Relaxed structures: Pnma SrCO3(101) on P3221 SiO2(10-10)

1 cell of SrCO3(101) on 2 of SiO2(10-10), with [010] along [1-210]; the film is strained by +4.7% and −4.6% in the plane and +0.5% along its normal. The learned potential PET-MAD placed the film on the substrate, for up to three pairs of terminations. DFT then relaxed up to 6 Å on each side of the interface, with the rest of the substrate held and the rest of the film rigid, and the same atoms of each slab alone.

The interface (16 C, 108 O, 30 Si and 16 Sr atoms), relaxed in r2SCAN+rVV10:
170
Lattice="4.874 0 0 0 10.7655 0 0 0 53.76" pbc="T T F"
O 4.473 4.505 6.519
O 4.473 9.888 6.519
Si 4.843 3.753 7.77
Si 4.843 9.136 7.77
O 4.135 2.419 8.312
O 4.135 7.802 8.312
O 1.075 4.196 8.866
O 1.075 9.578 8.866
O 2.128 1.178 9.456
O 2.128 6.56 9.456
Si 3.595 1.794 9.702
Si 3.595 7.177 9.702
Si 1.16 5.38 9.978
Si 1.16 10.763 9.978
O 4.555 0.599 10.208
O 4.555 5.982 10.208
O 3.562 2.972 10.804
O 3.562 8.355 10.804
O 1.696 4.76 11.361
O 1.696 10.143 11.361
Si 2.619 3.579 11.964
Si 2.619 8.961 11.964
O 1.676 2.396 12.529
O 1.676 7.778 12.529
O 3.544 4.193 13.129
O 3.544 9.575 13.129
O 4.529 1.19 13.698
O 4.529 6.573 13.698
Si 1.132 1.794 13.924
Si 1.132 7.177 13.924
Si 3.569 0 14.224
Si 3.569 5.383 14.224
O 2.092 0.604 14.45
O 2.092 5.987 14.45
O 1.107 2.984 15.018
O 1.107 8.367 15.018
O 4.112 4.779 15.616
O 4.112 10.161 15.616
Si 0.173 3.588 16.184
Si 0.173 8.971 16.184
O 4.112 2.398 16.752
O 4.112 7.781 16.752
O 1.107 4.193 17.35
O 1.107 9.575 17.35
O 2.092 1.19 17.919
O 2.092 6.573 17.919
Si 3.569 1.794 18.145
Si 3.569 7.177 18.145
Si 1.132 0 18.445
Si 1.132 5.383 18.445
O 4.529 0.604 18.671
O 4.529 5.987 18.671
O 3.544 2.984 19.239
O 3.544 8.367 19.239
O 1.675 4.779 19.837
O 1.675 10.161 19.837
Si 2.61 3.588 20.405
Si 2.61 8.971 20.405
O 1.675 2.398 20.973
O 1.675 7.781 20.973
O 3.544 4.193 21.571
O 3.544 9.575 21.571
O 4.529 1.19 22.14
O 4.529 6.573 22.14
Si 1.132 1.794 22.366
Si 1.132 7.177 22.366
Si 3.571 0.005 22.658
Si 3.577 5.385 22.663
O 2.09 0.594 22.875
O 2.096 5.984 22.89
O 1.078 2.929 23.524
O 1.081 8.334 23.494
O 4.186 4.797 24.028
O 4.14 10.177 24.041
Si 0.052 3.505 24.637
Si 0.089 8.918 24.624
O 3.835 2.371 25.014
O 3.925 7.81 25.153
O 0.988 9.412 25.893
O 0.9 3.983 25.959
O 1.71 1.159 26.213
O 2.921 5.734 26.252
Si 3.223 1.759 26.401
Si 3.827 7.058 26.598
O 4.122 0.438 26.767
Si 1.512 5.237 26.765
Si 0.774 10.742 26.76
O 0.476 6.452 26.876
O 3.255 2.808 27.561
O 3.452 7.864 27.892
O 1.637 4.853 28.414
O 1.136 10.432 28.378
Sr 0.178 2.799 29.083
O 3.795 5.066 29.084
C 2.716 4.466 29.168
Sr 0.356 7.114 29.466
C 0.335 10.379 29.462
O 4.302 0.458 29.638
O 2.471 3.531 29.977
O 0.609 9.479 30.318
O 3.018 7.465 30.851
C 2.691 6.418 31.533
Sr 2.928 9.857 31.537
O 0.248 2.667 31.633
O 1.455 6.041 31.571
O 3.571 5.733 32.157
C 0.299 1.542 32.264
O 1.428 0.959 32.445
Sr 2.738 3.35 32.406
O 4.102 1.045 32.772
O 1.714 8.668 33.55
O 3.936 8.67 33.619
Sr 0.35 6.353 33.891
C 2.811 8.169 33.992
O 4.12 3.871 34.447
O 1.472 3.876 34.451
C 0.359 3.376 34.849
O 2.793 7.132 34.756
Sr 0.357 10.557 34.756
O 2.793 0.17 35.506
O 0.359 2.414 35.713
O 0.356 6.215 36.449
C 2.793 9.968 36.364
Sr 2.795 2.799 36.46
O 1.678 9.472 36.76
O 3.909 9.476 36.762
C 0.357 5.204 37.247
Sr 2.795 6.99 37.235
O 1.475 4.726 37.663
O 4.114 4.721 37.662
O 1.677 1.425 38.414
O 3.917 1.425 38.419
C 2.796 0.946 38.828
Sr 0.357 9.927 38.84
O 1.472 7.44 39.314
O 4.12 7.435 39.31
Sr 0.357 3.356 39.618
O 2.793 10.696 39.619
C 0.359 6.941 39.712
O 2.793 3.734 40.369
O 0.359 5.978 40.576
C 2.793 2.767 41.227
Sr 2.795 6.363 41.323
O 0.356 9.779 41.312
O 1.678 2.27 41.622
O 3.909 2.275 41.625
C 0.357 8.768 42.11
Sr 2.795 10.554 42.098
O 1.468 8.285 42.53
O 4.12 8.28 42.524
O 1.672 5.039 43.283
O 3.881 5.142 43.437
Sr 0.359 2.793 43.702
C 2.78 4.559 43.7
O 1.471 0.349 44.206
O 4.134 0.325 44.187
O 2.794 3.421 44.331
C 0.368 10.565 44.559
Sr 0.363 6.967 44.656
O 0.373 9.537 45.338
O 2.79 7.54 45.721
Sr 2.81 10.068 46.117
C 2.821 6.325 46.23
O 0.387 2.822 46.304
O 1.741 5.648 46.287
O 3.926 5.811 46.582
Sr 2.833 3.401 46.777
C 0.392 1.659 46.921
O 1.514 1.148 47.226
O 4.147 1.123 47.198

The strained slab of Pnma SrCO3(101) alone (16 C, 48 O and 16 Sr atoms), relaxed in r2SCAN+rVV10:
80
Lattice="4.874 0 0 0 10.7655 0 0 0 32" pbc="T T F"
O 3.952 5.007 6.819
O 1.71 5.036 6.852
C 2.828 4.5 7.128
Sr 0.395 2.75 7.249
O 1.489 0.331 7.44
O 2.823 3.334 7.745
O 4.177 0.516 7.757
C 0.38 10.594 7.814
Sr 0.369 6.86 7.917
O 0.346 9.389 8.338
O 2.805 7.397 8.71
Sr 2.796 9.96 9.378
C 2.801 6.363 9.485
O 0.353 2.736 9.697
O 3.907 5.818 9.837
O 1.692 5.838 9.853
C 0.34 1.604 10.337
Sr 2.793 3.368 10.332
O 1.448 1.023 10.605
O 4.106 1.122 10.755
O 1.676 8.651 11.521
O 3.902 8.652 11.517
Sr 0.354 6.369 11.943
C 2.79 8.167 11.927
O 1.471 3.879 12.414
O 4.119 3.875 12.41
O 2.792 7.136 12.719
Sr 0.355 10.561 12.718
C 0.358 3.38 12.812
O 2.792 0.173 13.469
O 0.358 2.417 13.676
C 2.792 9.971 14.326
Sr 2.794 2.802 14.423
O 0.355 6.218 14.412
O 1.676 9.475 14.722
O 3.908 9.479 14.725
C 0.356 5.207 15.21
Sr 2.794 6.993 15.198
O 1.473 4.729 15.626
O 4.113 4.725 15.624
O 1.675 1.429 16.377
O 3.916 1.428 16.381
C 2.795 0.95 16.79
Sr 0.356 9.93 16.802
O 1.471 7.443 17.277
O 4.119 7.439 17.273
Sr 0.355 3.36 17.581
O 2.792 10.7 17.582
C 0.358 6.944 17.675
O 2.792 3.737 18.332
O 0.358 5.981 18.538
C 2.792 2.77 19.189
Sr 2.794 6.366 19.286
O 0.355 9.782 19.275
O 1.676 2.274 19.585
O 3.908 2.278 19.588
C 0.356 8.771 20.073
Sr 2.794 10.557 20.061
O 1.467 8.289 20.492
O 4.119 8.284 20.486
O 1.671 5.042 21.246
O 3.88 5.146 21.4
Sr 0.358 2.796 21.664
C 2.778 4.563 21.663
O 4.133 0.329 22.15
O 1.47 0.352 22.168
O 2.792 3.425 22.294
C 0.367 10.569 22.522
Sr 0.362 6.97 22.619
O 0.371 9.541 23.301
O 2.789 7.543 23.684
Sr 2.808 10.072 24.08
C 2.82 6.329 24.192
O 0.386 2.826 24.267
O 1.74 5.652 24.25
O 3.925 5.814 24.545
Sr 2.831 3.405 24.74
C 0.39 1.662 24.884
O 4.146 1.126 25.161
O 1.513 1.151 25.189

The interface (16 C, 108 O, 30 Si and 16 Sr atoms), relaxed in r2SCAN+rVV10:
170
Lattice="4.874 0 0 0 10.7655 0 0 0 53.76" pbc="T T F"
O 0.984 3.945 6.946
O 0.984 9.328 6.946
O 2.753 0.761 7.184
O 2.753 6.143 7.184
Si 1.468 5.165 7.735
Si 1.468 10.547 7.735
O 0.406 1.032 8.041
Si 3.839 1.584 7.953
O 0.406 6.415 8.041
Si 3.839 6.967 7.953
O 3.558 2.802 8.897
O 3.558 8.185 8.897
O 1.97 4.863 9.299
O 1.97 10.246 9.299
Si 2.636 3.586 9.995
Si 2.636 8.969 9.995
O 1.626 2.47 10.57
O 1.626 7.852 10.57
O 3.572 4.16 11.181
O 3.572 9.543 11.181
O 4.532 1.18 11.704
O 4.532 6.563 11.704
Si 1.129 1.802 11.949
Si 1.129 7.185 11.949
Si 3.569 0 12.25
Si 3.569 5.383 12.25
O 2.092 0.604 12.476
O 2.092 5.987 12.476
O 1.107 2.984 13.044
O 1.107 8.367 13.044
O 4.112 4.779 13.642
O 4.112 10.161 13.642
Si 0.173 3.588 14.21
Si 0.173 8.971 14.21
O 4.112 2.398 14.779
O 4.112 7.781 14.779
O 1.107 4.193 15.377
O 1.107 9.575 15.377
O 2.092 1.19 15.945
O 2.092 6.573 15.945
Si 3.569 1.794 16.171
Si 3.569 7.177 16.171
Si 1.132 0 16.471
Si 1.132 5.383 16.471
O 4.529 0.604 16.697
O 4.529 5.987 16.697
O 3.544 2.984 17.265
O 3.544 8.367 17.265
O 1.675 4.779 17.863
O 1.675 10.161 17.863
Si 2.61 3.588 18.431
Si 2.61 8.971 18.431
O 1.675 2.398 19
O 1.675 7.781 19
O 3.544 4.193 19.598
O 3.544 9.575 19.598
O 4.529 1.19 20.166
O 4.529 6.573 20.166
Si 1.132 1.794 20.392
Si 1.132 7.177 20.392
Si 3.569 0 20.692
Si 3.569 5.383 20.692
O 2.092 0.604 20.918
O 2.092 5.987 20.918
O 1.107 2.984 21.486
O 1.107 8.367 21.486
O 4.124 4.791 22.086
O 4.078 10.132 22.083
Si 0.195 3.61 22.653
Si 0.183 8.981 22.659
O 4.142 2.395 23.2
O 4.198 7.794 23.334
O 1.14 9.709 23.74
O 1.124 4.173 23.832
O 2.198 1.264 24.498
O 2.225 6.42 24.451
Si 3.662 1.918 24.656
Si 3.648 7.128 24.707
Si 1.204 0.057 24.893
Si 1.208 5.293 25.008
O 4.642 0.748 25.245
O 4.652 5.992 25.243
O 3.787 3.174 25.679
O 3.457 8.321 25.781
O 1.599 10.122 26.282
O 1.663 4.542 26.366
Si 2.296 8.733 26.845
Si 2.793 3.535 26.956
O 1.342 7.63 27.37
O 2.42 2.139 27.581
Sr 0.129 1.149 27.973
O 3.543 4.57 28.076
O 3.277 9.44 28.067
O 0.347 3.351 28.975
C 4.533 4.384 28.973
C 2.593 10.224 28.952
O 1.355 10.048 29.079
Sr 0.061 7.814 29.423
O 3.275 0.298 29.56
O 4.68 5.315 29.833
O 2.423 7.23 30.356
Sr 2.275 4.802 31.103
C 2.436 8.258 31.146
O 0.091 1.23 31.361
O 3.548 8.831 31.422
O 1.34 8.739 31.583
Sr 2.461 0.56 31.924
C 0.014 2.391 31.87
O 3.742 2.965 32.039
O 1.078 2.983 32.308
O 3.47 6.032 33.117
O 1.25 6.041 33.16
C 2.372 6.529 33.552
Sr 4.815 8.351 33.555
O 1.067 0.047 34.031
O 3.715 0.052 34.026
Sr 4.826 4.131 34.335
O 2.388 7.556 34.336
C 4.829 0.547 34.429
O 2.388 3.754 35.086
O 4.828 1.509 35.293
C 2.389 4.721 35.943
Sr 2.391 1.124 36.04
O 4.825 8.474 36.029
O 1.273 5.217 36.339
O 3.505 5.213 36.342
Sr 2.39 7.699 36.815
C 4.826 9.485 36.827
O 1.07 9.963 37.243
O 3.709 9.967 37.241
O 1.272 2.498 37.994
O 3.512 2.498 37.998
C 2.391 2.977 38.407
Sr 4.826 4.762 38.419
O 1.067 7.249 38.894
O 3.715 7.253 38.889
Sr 4.826 0.567 39.198
O 2.388 3.992 39.199
C 4.829 7.748 39.292
O 2.388 0.189 39.949
O 4.828 8.711 40.155
C 2.389 1.157 40.806
O 4.825 4.91 40.892
Sr 2.391 8.326 40.903
O 3.505 1.649 41.205
O 1.273 1.653 41.202
Sr 2.39 4.135 41.678
C 4.826 5.921 41.69
O 1.064 6.404 42.109
O 3.716 6.408 42.103
O 1.268 9.65 42.863
O 3.476 9.546 43.017
Sr 4.829 1.13 43.281
C 2.375 10.129 43.28
O 1.066 3.574 43.785
O 3.73 3.598 43.767
O 2.389 0.502 43.91
C 4.838 4.123 44.139
Sr 4.832 7.722 44.236
O 4.842 5.151 44.918
O 2.385 7.149 45.301
Sr 2.405 4.62 45.697
C 2.417 8.364 45.809
O 4.856 1.101 45.883
O 1.337 9.04 45.867
O 3.522 8.878 46.162
Sr 2.428 0.522 46.357
C 4.861 2.264 46.501
O 1.109 2.775 46.806
O 3.743 2.8 46.778
